Relaxed crystal structures

Sn2H3CPO3Cl2 (P-1), relaxed in r2SCAN+rVV10:
{"group": "P-1", "cell": {"a": 4.698, "b": 6.06, "c": 13.56, "alpha": 80.92, "beta": 88.99, "gamma": 89.78}, "sites": [["Sn", "2i", 0.1853, 0.4382, 0.3664], ["Sn", "2i", 0.2114, 0.7573, 0.0688], ["H", "2i", 0.0296, 0.9669, 0.7137], ["H", "2i", 0.3541, -0.0123, 0.6431], ["H", "2i", 0.3454, 0.8453, 0.7696], ["C", "2i", 0.2602, 0.9843, 0.7174], ["P", "2i", 0.3293, 0.2406, 0.7602], ["O", "2i", 0.2052, 0.2334, 0.866], ["O", "2i", 0.2201, 0.436, 0.685], ["O", "2i", 0.3428, 0.7265, 0.2318], ["Cl", "2i", 0.2094, 0.333, 0.1029], ["Cl", "2i", 0.2203, 0.749, 0.4703]]}

Sr3SnCl8 (I4/mmm), relaxed in r2SCAN+rVV10:
{"group": "I4/mmm", "cell": {"a": 6.927, "c": 13.853}, "sites": [["Sr", "2a", 0, 0, 0], ["Sr", "4d", 0, 0.5, 0.25], ["Sn", "2b", 0, 0, 0.5], ["Cl", "16m", 0.2487, 0.2487, 0.3756]]}

Sr3SnCl8 (Pm), relaxed in r2SCAN+rVV10:
{"group": "Pm", "cell": {"a": 7.523, "b": 4.503, "c": 8.977, "beta": 90.56}, "sites": [["Sn", "1a", 0.261, 0, 0.095], ["Sr", "1b", 0.2905, 0.5, 0.6044], ["Sr", "1b", 0.7744, 0.5, 0.8874], ["Sr", "1a", 0.7792, 0, 0.3874], ["Cl", "1a", 0.1754, 0, 0.4263], ["Cl", "1b", 0.3777, 0.5, 0.9272], ["Cl", "1b", 0.8956, 0.5, 0.5799], ["Cl", "1a", 0.6682, 0, 0.0722], ["Cl", "1a", 0.0524, 0, 0.8424], ["Cl", "1b", 0.5234, 0.5, 0.3432], ["Cl", "1b", 1.0066, 0.5, 0.1632], ["Cl", "1a", 0.5586, 0, 0.6754]]}
